Relaxed structures from a DFT study of an O vacancy near the interface of amorphous SiO2 on monolayer MoS2

They can include metastable forms and reference structures, such as a clean host or a free molecule. Learned potentials proposed many of the starting structures, and made any amorphous part.

A periodic cell (H8Mo16O85S32Si41, charge +1, net moment 1 μB), relaxed in r2SCAN+rVV10:
182
Lattice="12.6898 0 0 0 10.9897 0 0 0 22.2049" pbc="T T T"
S 0.862 0.004 1.523
S 4.028 0.003 1.536
S 7.197 0.003 1.521
S 8.785 2.747 1.515
S 11.966 2.748 1.513
S 2.447 2.753 1.528
S 5.612 2.751 1.528
S 0.864 5.497 1.52
S 4.03 5.497 1.532
S 7.195 5.493 1.531
S 10.38 5.493 1.52
S 2.452 8.243 1.548
S 5.616 8.244 1.529
S 11.96 8.239 1.514
S 8.785 8.253 1.521
S 10.373 10.987 1.508
Mo 0.859 1.834 3.079
Mo 4.031 1.839 3.088
Mo 7.203 1.835 3.079
Mo 10.374 1.831 3.067
Mo 2.444 4.583 3.087
Mo 5.613 4.579 3.088
Mo 8.789 4.575 3.075
Mo 11.969 4.58 3.071
Mo 0.853 7.324 3.082
Mo 4.038 7.325 3.093
Mo 7.206 7.331 3.081
Mo 10.373 7.333 3.069
Mo 2.439 10.079 3.093
Mo 5.621 10.075 3.085
Mo 8.787 10.075 3.074
Mo 11.961 10.074 3.068
S 0.845 0.005 4.64
S 4.032 0.003 4.64
S 7.209 0.005 4.636
S 5.621 2.749 4.644
S 8.794 2.744 4.633
S 2.44 2.75 4.643
S 11.956 2.75 4.618
S 0.852 5.495 4.64
S 4.03 5.494 4.648
S 7.208 5.495 4.637
S 10.377 5.497 4.615
S 2.439 8.24 4.642
S 5.624 8.245 4.646
S 8.79 8.246 4.635
S 11.956 8.248 4.631
S 10.373 10.984 4.612
H 10.747 6.394 6.708
H 4.844 0.183 6.942
O 10.694 1.389 7.256
H 10.802 0.447 7.423
O 10.729 3.951 7.712
O 10.821 6.598 7.655
O 5.222 0.495 7.773
O 0.376 2.701 7.767
H 10.429 8.369 7.757
O 9.937 9.205 7.869
Si 11.454 2.554 8.056
O 7.439 9.977 8.092
Si 10.68 5.29 8.619
Si 8.624 9.122 8.794
Si 6.094 10.562 8.752
Si 1.433 2.437 8.997
O 8.105 7.625 9.092
O 9.235 5.295 9.364
O 5.263 9.342 9.413
O 6.511 5.651 9.608
O 0.928 1.007 9.68
O 11.353 2.314 9.683
O 11.913 5.301 9.664
O 5.911 3.19 9.869
Si 8.006 6.23 9.855
O 6.535 0.577 9.989
O 1.205 3.572 10.168
O 4.027 5.066 10.348
O 1.637 6.133 10.35
O 8.874 9.761 10.264
Si 12.192 1.16 10.456
Si 5.571 4.669 10.461
O 11.262 10.824 10.462
Si 0.517 4.982 10.572
O 3.733 7.638 10.643
Si 5.91 1.835 10.706
Si 4.53 9.004 10.807
Si 3.097 6.221 11.018
O 9.109 1.267 11.138
Si 9.787 10.745 11.113
O 3.492 10.191 11.202
O 4.461 1.621 11.324
O 8.067 6.23 11.481
O 12.514 1.553 11.996
O 10.519 6.013 11.982
O 5.631 8.885 12.005
O 8.989 3.748 12.14
O 5.872 4.578 12.089
Si 3.736 0.451 12.198
O 6.84 2.217 12.165
O 0.152 5.053 12.172
Si 8.6 2.211 12.328
Si 9.094 5.382 12.383
O 0.729 10.104 12.523
O 3.034 6.006 12.629
O 2.384 1.114 12.737
O 12.498 7.653 12.728
O 9.85 10.26 12.663
Si 0.835 0.69 12.915
Si 11.872 6.168 12.856
Si 6.014 3.411 13.176
Si 5.856 9.732 13.372
O 7.326 10.387 13.39
O 4.751 10.935 13.366
Si 0.656 8.8 13.477
O 8.877 1.455 13.728
O 2.166 8.236 13.733
O 4.654 2.831 13.786
Si 8.83 10.788 13.817
O 8.855 5.604 13.951
Si 2.711 6.735 14.041
O 0.401 0.908 14.444
O 7.025 3.67 14.386
O 11.416 6.002 14.404
O 5.725 8.799 14.665
O 1.543 5.987 14.905
O 4.084 6.772 14.914
O 0.006 9.313 14.887
Si 9.932 6.091 15.064
O 9.265 10.194 15.229
Si 4.062 2.873 15.319
O 2.855 3.9 15.346
O 9.381 7.555 15.469
Si 0.234 10.764 15.592
Si 4.885 7.919 15.73
O 3.559 1.416 15.77
Si 6.845 3.568 16.025
Si 1.768 4.858 16.056
O 5.256 3.412 16.276
O 9.985 5.061 16.302
Si 9.229 8.949 16.274
O 11.716 0.261 16.503
O 0.501 3.934 16.513
O 3.821 8.871 16.491
O 1.598 10.733 16.453
O 7.629 2.259 16.56
O 7.446 4.859 16.789
O 5.923 7.355 16.856
Si 2.654 0.841 16.99
O 7.827 9.108 17.086
O 10.496 8.975 17.254
O 2.351 5.539 17.409
Si 8.923 4.92 17.515
O 1.893 2.055 17.727
O 9.61 1.05 17.769
Si 11.191 0.809 17.927
Si 0.61 3.046 17.897
Si 6.652 8.358 17.938
O 3.616 0.065 18.021
Si 8.425 2.104 17.986
Si 3.872 9.453 18.012
O 11.983 2.187 18.251
O 9.079 3.549 18.346
O 9.185 6.18 18.454
O 5.425 9.275 18.509
O 12.645 8.402 18.679
Si 11.162 9.058 18.729
O 2.708 8.729 18.854
Si 2.085 5.264 19.011
O 0.968 4.073 19.092
O 11.372 10.645 19.057
H 6.925 0.885 19.154
O 7.422 1.706 19.183
O 7.388 7.779 19.253
Si 1.329 8.18 19.535
H 3.861 4.021 19.604
O 1.527 6.588 19.72
Si 8.876 7.227 19.65
O 10.086 8.319 19.703
O 3.455 4.874 19.771
O 1.057 8.94 20.929
O 8.839 6.539 21.1
H 8.047 6.079 21.396
H 1.696 8.841 21.645

A periodic cell (H8Mo16O85S32Si41), relaxed in r2SCAN+rVV10:
182
Lattice="12.6898 0 0 0 10.9897 0 0 0 22.2049" pbc="T T T"
S 0.839 0.194 1.417
S 4.014 0.198 1.405
S 7.19 0.197 1.413
S 10.365 0.191 1.42
S 5.609 2.947 1.413
S 8.781 2.942 1.419
S 11.949 2.947 1.413
S 2.426 2.952 1.41
S 0.846 5.698 1.422
S 4.018 5.687 1.422
S 7.186 5.676 1.434
S 10.373 5.688 1.431
S 5.606 8.434 1.417
S 8.785 8.44 1.418
S 11.941 8.432 1.434
S 2.442 8.432 1.454
Mo 0.846 2.028 2.969
Mo 4.017 2.033 2.958
Mo 7.192 2.026 2.973
Mo 10.366 2.027 2.974
Mo 2.432 4.777 2.978
Mo 5.6 4.769 2.981
Mo 8.785 4.769 2.981
Mo 11.953 4.778 2.978
Mo 0.841 7.521 2.989
Mo 4.026 7.512 2.982
Mo 7.201 7.519 2.968
Mo 10.361 7.519 2.986
Mo 2.432 10.28 2.975
Mo 5.601 10.276 2.967
Mo 8.771 10.265 2.973
Mo 11.95 10.267 2.983
S 0.849 0.201 4.534
S 4.014 0.217 4.513
S 7.184 0.194 4.531
S 10.351 0.19 4.523
S 2.434 2.94 4.526
S 5.601 2.936 4.529
S 8.78 2.937 4.536
S 11.956 2.952 4.515
S 0.846 5.688 4.543
S 4.017 5.684 4.54
S 7.194 5.688 4.532
S 10.365 5.685 4.543
S 2.437 8.445 4.538
S 5.617 8.434 4.511
S 8.77 8.436 4.532
S 11.945 8.438 4.547
H 4.995 9.152 6.59
H 10.842 0.942 7.034
O 11.72 1.334 7.061
O 4.697 9.893 7.13
H 12.143 6.777 7.631
O 11.257 3.919 7.726
H 10.078 8.28 7.719
O 9.436 9.006 7.71
O 11.262 6.609 7.978
Si 12.039 2.539 8.089
O 0.987 2.701 8.116
O 7.076 9.906 8.34
Si 5.479 10.167 8.511
Si 11.009 5.181 8.733
O 5.034 0.687 8.941
Si 8.302 8.973 8.863
O 9.465 5.267 9.212
O 7.884 7.435 9.195
Si 1.822 2.174 9.444
O 4.973 3.283 9.419
O 6.798 5.064 9.473
O 11.551 2.122 9.598
O 5.029 9.109 9.643
Si 4.22 1.877 9.692
Si 8.108 5.956 9.798
O 1.059 0.763 9.867
O 12.083 4.937 9.918
O 8.838 9.606 10.248
Si 5.502 4.544 10.29
O 4.353 5.67 10.33
O 11.26 10.647 10.443
Si 12.239 0.945 10.477
O 1.743 5.846 10.468
O 1.439 3.28 10.616
Si 0.681 4.697 10.858
O 3.2 7.87 11.035
Si 4.291 9.029 11.059
Si 9.773 10.579 11.1
O 9.136 1.098 11.155
Si 3.124 6.284 11.163
O 4.367 1.723 11.316
O 3.44 10.362 11.339
O 8.187 5.928 11.419
O 5.783 4.247 11.864
O 12.464 1.382 12.027
O 10.635 5.881 12.045
O 9.218 3.547 12.196
O 5.421 8.823 12.217
Si 3.76 0.612 12.327
Si 8.632 2.044 12.38
O 7.005 2.077 12.409
O 0.268 4.918 12.427
Si 9.222 5.169 12.393
O 0.821 10.027 12.61
O 9.841 10.021 12.628
O 3.119 5.89 12.747
O 12.601 7.548 12.789
O 2.359 1.16 12.912
Si 0.834 0.624 12.986
Si 11.946 6.078 12.972
Si 6.046 3.209 13.063
O 4.812 0.05 13.433
O 7.351 10.243 13.438
Si 0.732 8.713 13.545
Si 5.819 9.758 13.486
O 9.072 1.258 13.747
O 4.669 2.692 13.778
O 2.237 8.162 13.841
Si 8.884 10.624 13.805
O 8.929 5.481 13.941
Si 2.779 6.658 14.135
O 6.873 3.849 14.317
O 0.331 0.826 14.498
O 11.44 5.996 14.512
O 5.646 8.909 14.841
O 0.041 9.211 14.944
O 1.595 5.938 15.001
O 4.15 6.722 15.007
Si 9.926 5.99 15.104
O 9.317 10.028 15.223
Si 4.082 2.79 15.295
O 2.838 3.787 15.318
O 9.287 7.409 15.551
Si 0.229 10.671 15.636
O 3.579 1.351 15.825
Si 4.873 7.904 15.836
Si 6.8 3.626 15.922
Si 1.801 4.748 16.086
O 5.237 3.372 16.276
O 9.966 4.954 16.343
Si 9.217 8.836 16.303
O 7.651 2.313 16.387
O 0.499 3.868 16.538
O 1.604 10.678 16.484
O 11.711 0.131 16.564
O 3.754 8.756 16.64
O 7.4 4.876 16.768
O 5.932 7.345 16.945
Si 2.651 0.791 17.025
O 7.841 9.09 17.146
O 10.491 8.844 17.277
Si 8.858 4.867 17.52
O 2.418 5.368 17.46
O 9.57 1.04 17.682
O 1.869 1.992 17.766
Si 8.345 2.062 17.845
Si 11.131 0.755 17.926
Si 0.581 2.977 17.918
Si 6.665 8.355 18.005
O 3.597 0.024 18.085
Si 3.864 9.416 18.118
O 11.946 2.121 18.255
O 8.945 3.488 18.358
O 9.141 6.117 18.472
O 5.437 9.28 18.578
O 12.655 8.419 18.682
Si 11.143 9.006 18.744
H 6.722 0.792 18.77
O 7.269 1.563 18.943
Si 2.055 5.178 19.048
O 2.727 8.717 19.024
O 0.917 4.005 19.125
O 11.248 10.603 19.081
O 7.4 7.771 19.32
Si 1.303 8.136 19.57
H 3.871 4.021 19.666
O 1.475 6.533 19.679
Si 8.878 7.167 19.672
O 10.113 8.229 19.741
O 3.377 4.808 19.904
O 0.958 8.835 20.98
O 8.837 6.463 21.116
H 8.031 6.02 21.398
H 1.635 8.82 21.668

A periodic cell (H8Mo16O85S32Si41, charge +1, net moment 1 μB), relaxed in r2SCAN+rVV10:
182
Lattice="12.6898 0 0 0 10.9897 0 0 0 22.2049" pbc="T T T"
S 0.941 0.119 1.469
S 4.11 0.124 1.464
S 7.279 0.122 1.467
S 10.459 0.114 1.463
S 2.526 2.877 1.463
S 5.703 2.873 1.47
S 8.872 2.865 1.469
S 12.045 2.869 1.459
S 0.946 5.624 1.466
S 4.116 5.617 1.476
S 7.276 5.602 1.485
S 10.457 5.613 1.47
S 2.541 8.361 1.502
S 5.698 8.363 1.469
S 8.873 8.362 1.463
S 12.038 8.357 1.478
Mo 10.461 1.948 3.017
Mo 0.941 1.954 3.015
Mo 4.112 1.959 3.013
Mo 7.287 1.951 3.024
Mo 2.526 4.704 3.024
Mo 5.695 4.696 3.034
Mo 8.875 4.693 3.025
Mo 12.046 4.704 3.013
Mo 0.936 7.447 3.029
Mo 4.122 7.443 3.034
Mo 7.291 7.445 3.014
Mo 10.452 7.442 3.022
Mo 2.529 10.205 3.03
Mo 5.694 10.199 3.022
Mo 8.865 10.189 3.014
Mo 12.044 10.191 3.022
S 12.049 2.879 4.548
S 0.937 0.128 4.577
S 4.112 0.141 4.566
S 7.283 0.118 4.575
S 10.447 0.111 4.556
S 2.527 2.869 4.572
S 5.698 2.862 4.579
S 8.879 2.861 4.577
S 0.937 5.614 4.578
S 4.111 5.612 4.588
S 7.29 5.615 4.578
S 10.46 5.61 4.575
S 2.528 8.368 4.582
S 5.714 8.363 4.569
S 8.867 8.359 4.567
S 12.037 8.361 4.581
O 11.563 1.369 7.026
H 4.599 8.792 6.957
O 4.539 9.719 7.202
H 10.867 0.763 7.301
O 11.208 3.952 7.679
H 10.041 8.309 7.715
O 9.397 9.033 7.667
O 11.245 6.644 7.989
H 12.168 6.913 7.951
Si 11.961 2.56 8.06
O 0.913 2.705 8.062
O 7.006 9.9 8.225
Si 5.418 10.14 8.505
Si 10.953 5.199 8.71
O 4.952 0.677 8.828
Si 8.236 8.996 8.805
O 9.395 5.273 9.138
O 7.842 7.452 9.137
O 4.948 3.26 9.347
Si 1.756 2.182 9.396
O 6.728 5.094 9.413
Si 4.165 1.869 9.621
O 11.477 2.131 9.56
Si 8.048 5.97 9.748
O 5.107 9.146 9.731
O 0.984 0.774 9.817
O 12.015 4.929 9.894
Si 5.443 4.534 10.225
O 4.258 5.621 10.249
O 8.744 9.659 10.182
Si 12.17 0.955 10.445
O 1.664 5.866 10.432
O 11.183 10.661 10.4
O 1.383 3.291 10.564
Si 0.62 4.702 10.832
O 3.178 7.861 10.933
O 9.079 1.127 11.121
Si 3.067 6.28 11.103
Si 4.256 9.021 11.085
Si 9.692 10.601 11.06
O 4.313 1.701 11.24
O 3.379 10.344 11.325
O 8.14 5.934 11.365
O 5.731 4.254 11.797
O 12.4 1.398 11.989
O 10.584 5.894 12.009
O 9.164 3.564 12.177
Si 3.699 0.62 12.282
O 5.313 8.787 12.298
O 6.95 2.094 12.379
Si 8.576 2.062 12.357
O 0.211 4.92 12.399
Si 9.168 5.187 12.359
O 0.753 10.044 12.563
O 9.746 10.023 12.58
O 3.081 5.912 12.691
O 12.553 7.555 12.747
Si 0.774 0.639 12.946
O 2.297 1.18 12.852
Si 11.893 6.089 12.941
Si 5.992 3.235 13.016
O 4.753 0.086 13.397
O 7.275 10.242 13.443
Si 0.681 8.727 13.498
Si 5.736 9.782 13.516
O 9.011 1.261 13.715
O 4.611 2.721 13.719
O 2.196 8.187 13.771
Si 8.815 10.628 13.779
O 8.873 5.517 13.904
Si 2.739 6.685 14.077
O 6.811 3.895 14.264
O 0.275 0.837 14.46
O 11.386 6.01 14.48
O 1.549 5.967 14.939
O 5.541 9 14.906
O 0 9.219 14.902
O 4.106 6.755 14.956
Si 9.872 6.01 15.073
Si 4.027 2.818 15.238
O 9.274 10.037 15.194
O 2.772 3.801 15.253
O 9.24 7.425 15.536
Si 0.193 10.677 15.596
O 3.544 1.376 15.777
Si 4.793 7.917 15.841
Si 6.737 3.668 15.87
Si 1.747 4.772 16.02
O 5.173 3.419 16.221
O 7.583 2.349 16.328
O 9.909 4.973 16.314
Si 9.169 8.853 16.283
O 1.582 10.683 16.419
O 0.447 3.898 16.486
O 11.691 0.125 16.551
O 7.343 4.91 16.728
O 3.647 8.696 16.681
O 5.874 7.356 16.93
Si 2.613 0.807 16.968
O 7.793 9.101 17.129
O 10.439 8.859 17.267
O 2.376 5.392 17.391
Si 8.798 4.886 17.485
O 9.529 1.081 17.59
O 1.813 2.002 17.703
Si 8.287 2.08 17.776
Si 11.079 0.787 17.878
Si 0.536 2.999 17.861
O 3.556 0.042 18.034
Si 6.609 8.37 17.982
Si 3.8 9.433 18.116
O 11.896 2.152 18.21
O 8.87 3.504 18.321
O 9.086 6.121 18.464
O 5.38 9.294 18.558
H 6.646 0.806 18.652
O 12.587 8.477 18.739
Si 11.069 9.052 18.739
O 7.225 1.541 18.872
Si 2.015 5.206 18.976
O 0.886 4.025 19.069
O 2.667 8.795 19.078
O 11.155 10.653 19.06
O 7.34 7.78 19.301
H 3.918 4.157 19.485
O 1.422 6.554 19.617
Si 8.823 7.188 19.645
Si 1.251 8.158 19.581
O 10.037 8.269 19.736
O 3.347 4.849 19.828
O 8.789 6.49 21.107
O 0.953 8.772 21.054
H 8.09 5.846 21.252
H 1.731 8.923 21.599

A periodic cell (H8Mo16O85S32Si41, charge +2), relaxed in r2SCAN+rVV10:
182
Lattice="12.6898 0 0 0 10.9897 0 0 0 22.2049" pbc="T T T"
S 2.122 2.676 1.648
S 5.297 2.674 1.636
S 8.475 2.672 1.634
S 3.708 5.418 1.647
S 6.884 5.422 1.638
S 10.067 5.418 1.645
S 5.296 8.165 1.642
S 8.47 8.177 1.644
S 11.645 8.169 1.64
S 0.541 10.922 1.648
S 3.707 10.911 1.639
S 6.884 10.91 1.637
S 10.057 10.914 1.646
S 11.649 2.677 1.658
S 0.539 5.418 1.652
S 2.134 8.163 1.665
Mo 0.547 1.755 3.215
Mo 3.714 1.754 3.193
Mo 6.887 1.757 3.188
Mo 10.053 1.761 3.2
Mo 2.129 4.505 3.211
Mo 5.298 4.504 3.198
Mo 8.471 4.503 3.192
Mo 11.643 4.511 3.214
Mo 0.539 7.25 3.204
Mo 3.721 7.247 3.209
Mo 6.886 7.255 3.197
Mo 10.054 7.255 3.196
Mo 2.125 10.003 3.207
Mo 5.295 9.997 3.196
Mo 8.465 9.996 3.204
Mo 11.651 10.001 3.201
S 5.301 2.667 4.75
S 10.04 5.425 4.747
S 6.878 10.919 4.747
S 10.054 10.912 4.74
S 2.143 2.669 4.758
S 8.463 2.675 4.753
S 11.639 2.675 4.764
S 0.539 5.426 4.772
S 3.72 5.417 4.764
S 6.886 5.42 4.75
S 2.129 8.167 4.76
S 5.304 8.17 4.761
S 8.465 8.163 4.758
S 11.643 8.168 4.752
S 0.542 10.913 4.768
S 3.712 10.914 4.753
H 10.499 0.749 6.682
H 5.568 0.938 6.943
H 11.649 6.614 6.934
O 10.735 1.188 7.521
O 0.47 2.715 7.569
O 10.971 6.629 7.623
H 10.378 8.313 7.627
O 5.215 0.532 7.742
O 10.768 3.949 7.69
O 9.918 9.163 7.74
Si 11.506 2.543 7.766
O 7.461 10.038 8.006
Si 10.789 5.326 8.57
Si 8.634 9.154 8.693
Si 6.145 10.64 8.708
O 8.092 7.677 9.048
Si 0.878 2.523 9.117
O 9.352 5.406 9.287
O 5.277 9.456 9.369
O 11.83 2.336 9.528
O 1.118 1 9.649
O 12.054 5.243 9.584
O 6.623 5.637 9.573
O 5.981 3.197 9.841
Si 8.085 6.283 9.812
O 6.655 0.606 9.968
O 1.423 3.69 10.036
O 8.907 9.815 10.154
O 4.13 5.102 10.323
O 1.763 6.227 10.311
O 11.306 10.773 10.337
Si 12.341 0.973 10.428
Si 5.669 4.681 10.435
Si 0.66 5.08 10.527
O 3.886 7.677 10.634
Si 6.013 1.851 10.693
Si 4.626 9.075 10.789
Si 3.23 6.274 10.999
Si 9.822 10.762 11.025
O 9.268 1.334 11.052
O 3.554 10.213 11.232
O 4.569 1.625 11.318
O 8.192 6.275 11.433
O 12.61 1.482 11.924
O 10.65 6.023 11.926
O 5.77 8.986 11.946
O 6.967 2.243 12.127
O 9.108 3.787 12.071
O 5.989 4.598 12.057
O 0.279 5.072 12.109
Si 3.833 0.479 12.212
Si 8.726 2.248 12.268
Si 9.212 5.42 12.338
O 0.846 10.104 12.493
O 3.131 6.029 12.599
O 9.908 10.272 12.563
O 2.473 1.154 12.733
O 12.624 7.658 12.692
Si 11.989 6.179 12.824
Si 0.943 0.682 12.913
Si 6.138 3.44 13.155
Si 5.963 9.774 13.355
O 7.423 10.451 13.398
O 4.842 10.963 13.379
Si 0.774 8.8 13.462
O 9.031 1.482 13.652
O 2.283 8.249 13.719
O 4.777 2.857 13.757
Si 8.948 10.817 13.771
O 8.98 5.634 13.905
Si 2.824 6.744 14.026
O 0.452 0.918 14.41
O 7.157 3.696 14.354
O 11.534 5.996 14.361
O 5.828 8.793 14.605
O 1.648 5.996 14.874
O 4.201 6.769 14.885
O 0.106 9.322 14.855
Si 10.051 6.111 15.033
O 9.432 10.215 15.161
Si 4.185 2.902 15.295
O 2.969 3.92 15.311
O 9.523 7.586 15.419
Si 0.341 10.769 15.573
O 3.692 1.445 15.743
Si 5.003 7.923 15.694
Si 6.971 3.593 15.998
Si 1.88 4.869 16.032
O 5.381 3.452 16.241
Si 9.36 8.981 16.227
O 10.103 5.091 16.274
O 1.74 10.744 16.366
O 11.851 0.265 16.51
O 7.749 2.276 16.518
O 0.614 3.944 16.487
O 3.938 8.872 16.455
O 7.575 4.88 16.765
O 6.057 7.372 16.807
Si 2.776 0.853 16.948
O 7.939 9.149 17
O 10.603 9 17.234
O 2.467 5.556 17.377
Si 9.051 4.933 17.497
O 9.724 1.055 17.728
O 1.991 2.048 17.684
Si 11.304 0.826 17.922
Si 8.541 2.112 17.947
Si 0.723 3.055 17.873
Si 6.784 8.39 17.877
O 3.73 0.071 17.979
Si 3.992 9.461 17.976
O 12.089 2.209 18.235
O 9.206 3.55 18.308
O 9.318 6.171 18.46
O 5.552 9.295 18.456
O 0.085 8.441 18.626
Si 11.285 9.078 18.705
O 2.833 8.739 18.826
Si 2.204 5.283 18.981
H 7.018 0.908 19.102
O 7.532 1.719 19.139
O 1.101 4.079 19.064
O 11.476 10.664 19.051
O 7.537 7.821 19.183
Si 1.446 8.198 19.5
H 4.007 4.075 19.565
Si 9.002 7.251 19.626
O 3.579 4.915 19.743
O 1.628 6.604 19.683
O 10.228 8.321 19.684
O 1.16 8.951 20.896
O 8.91 6.606 21.097
H 8.116 6.12 21.337
H 1.738 8.782 21.649

A periodic cell (H8Mo16O85S32Si41), relaxed in r2SCAN+rVV10:
182
Lattice="12.6898 0 0 0 10.9897 0 0 0 22.2049" pbc="T T T"
S 0.872 0.188 1.421
S 4.047 0.192 1.419
S 7.224 0.189 1.417
S 10.398 0.184 1.422
S 2.461 2.948 1.418
S 5.641 2.942 1.42
S 8.813 2.935 1.423
S 11.983 2.941 1.418
S 0.881 5.692 1.427
S 4.052 5.684 1.431
S 7.216 5.669 1.44
S 10.405 5.681 1.433
S 5.639 8.426 1.416
S 8.817 8.433 1.42
S 11.974 8.426 1.438
S 2.477 8.425 1.458
Mo 0.88 2.022 2.975
Mo 4.052 2.034 2.969
Mo 7.225 2.019 2.978
Mo 10.399 2.02 2.978
Mo 2.465 4.773 2.986
Mo 5.633 4.763 2.99
Mo 8.817 4.762 2.985
Mo 11.986 4.772 2.981
Mo 0.875 7.515 2.993
Mo 4.065 7.511 2.991
Mo 7.229 7.516 2.97
Mo 10.393 7.512 2.988
Mo 2.458 10.269 2.981
Mo 5.642 10.258 2.972
Mo 8.806 10.258 2.975
Mo 11.982 10.261 2.987
S 0.878 0.194 4.539
S 4.049 0.206 4.506
S 7.22 0.185 4.535
S 10.383 0.182 4.525
S 2.465 2.938 4.534
S 5.638 2.931 4.538
S 8.813 2.93 4.539
S 11.988 2.946 4.52
S 0.877 5.683 4.548
S 4.052 5.682 4.549
S 7.228 5.686 4.537
S 10.397 5.679 4.545
S 2.47 8.436 4.544
S 5.656 8.427 4.53
S 8.802 8.428 4.533
S 11.976 8.431 4.551
H 4.378 10.417 6.546
H 10.826 0.934 7.04
O 11.702 1.33 7.062
O 4.625 9.728 7.174
O 11.238 3.915 7.726
H 12.132 6.78 7.658
H 10.042 8.285 7.71
O 9.396 9.007 7.697
O 11.246 6.606 7.987
Si 12.02 2.535 8.09
O 0.969 2.695 8.117
O 7.032 9.9 8.33
Si 5.433 10.135 8.507
Si 10.988 5.176 8.736
O 5.012 0.676 8.92
Si 8.261 8.971 8.85
O 9.442 5.262 9.209
O 7.86 7.431 9.194
Si 1.802 2.164 9.446
O 4.956 3.271 9.415
O 6.776 5.057 9.473
O 11.532 2.115 9.597
O 5.008 9.083 9.648
Si 4.204 1.864 9.688
Si 8.084 5.952 9.795
O 1.037 0.751 9.862
O 12.059 4.923 9.923
O 8.803 9.611 10.232
Si 5.481 4.533 10.288
O 4.328 5.653 10.333
O 11.234 10.637 10.433
Si 12.217 0.932 10.473
O 1.719 5.832 10.473
O 1.417 3.266 10.62
Si 0.657 4.683 10.863
O 3.174 7.854 11.044
Si 4.269 9.009 11.062
Si 9.745 10.572 11.088
O 9.117 1.095 11.15
Si 3.101 6.267 11.167
O 4.357 1.703 11.31
O 3.422 10.346 11.334
O 8.167 5.921 11.417
O 5.764 4.233 11.861
O 12.442 1.364 12.024
O 10.614 5.872 12.047
O 9.197 3.539 12.197
O 5.399 8.806 12.22
Si 3.742 0.596 12.321
Si 8.613 2.035 12.38
O 6.987 2.065 12.411
O 0.244 4.902 12.431
Si 9.199 5.161 12.391
O 0.803 10.012 12.608
O 9.814 10.008 12.615
O 3.098 5.874 12.752
O 12.584 7.533 12.793
O 2.341 1.148 12.9
Si 0.817 0.61 12.982
Si 11.925 6.064 12.975
Si 6.026 3.197 13.062
O 4.79 0.035 13.432
O 7.33 10.232 13.436
Si 0.715 8.7 13.547
Si 5.799 9.745 13.486
O 9.056 1.245 13.743
O 4.649 2.678 13.774
O 2.22 8.15 13.844
Si 8.865 10.611 13.798
O 8.905 5.474 13.94
Si 2.761 6.646 14.138
O 6.851 3.84 14.317
O 0.319 0.814 14.495
O 11.418 5.981 14.515
O 5.629 8.899 14.842
O 0.022 9.201 14.943
O 1.577 5.929 15.006
O 4.133 6.711 15.009
Si 9.903 5.976 15.105
O 9.303 10.011 15.214
Si 4.059 2.776 15.291
O 2.816 3.774 15.313
O 9.267 7.395 15.556
Si 0.211 10.661 15.635
O 3.555 1.338 15.821
Si 4.857 7.893 15.837
Si 6.776 3.614 15.922
Si 1.784 4.735 16.086
O 5.214 3.357 16.274
O 9.94 4.937 16.342
Si 9.203 8.825 16.3
O 7.629 2.301 16.386
O 0.48 3.858 16.539
O 1.583 10.664 16.487
O 11.691 0.127 16.558
O 3.738 8.744 16.642
O 7.375 4.864 16.77
O 5.918 7.337 16.947
Si 2.631 0.779 17.024
O 7.83 9.082 17.147
O 10.481 8.835 17.271
Si 8.833 4.853 17.52
O 2.406 5.349 17.46
O 9.551 1.03 17.679
O 1.849 1.98 17.765
Si 8.322 2.049 17.844
Si 11.111 0.747 17.922
Si 0.562 2.967 17.919
Si 6.652 8.348 18.005
O 3.58 0.014 18.084
Si 3.85 9.408 18.118
O 11.925 2.113 18.255
O 8.919 3.476 18.36
O 9.12 6.104 18.471
O 5.425 9.274 18.575
O 12.643 8.413 18.686
Si 11.129 8.997 18.74
H 6.705 0.771 18.767
O 7.247 1.545 18.94
Si 2.04 5.164 19.048
O 2.716 8.707 19.027
O 0.9 3.993 19.126
O 11.23 10.594 19.076
O 7.386 7.763 19.321
Si 1.292 8.125 19.571
H 3.857 4.009 19.669
O 1.46 6.522 19.674
Si 8.864 7.157 19.67
O 10.098 8.219 19.734
O 3.36 4.795 19.907
O 0.954 8.818 20.987
O 8.831 6.457 21.116
H 8.03 6.005 21.4
H 1.64 8.807 21.668
